Relaxed crystal structures

Pd8Ge2Te (C2/m), relaxed in r2SCAN:
{"group": "C2/m", "cell": {"a": 14.936, "b": 4.001, "c": 6.254, "beta": 110.14}, "sites": [["Pd", "4i", 0.094, 0, 0.466], ["Pd", "4i", 0.1741, 0, 0.9521], ["Pd", "4i", 0.3014, 0, 0.6946], ["Pd", "4i", 0.4665, 0, 0.2508], ["Ge", "4i", 0.312, 0, 0.3116], ["Te", "2a", 0, 0, 0]]}

GaGeTe (R-3m), relaxed in r2SCAN:
{"group": "R-3m", "cell": {"a": 4.07, "c": 36.047}, "sites": [["Ga", "6c", 0, 0, 0.2547], ["Ge", "6c", 0, 0, 0.3222], ["Te", "6c", 0, 0, 0.1136]]}
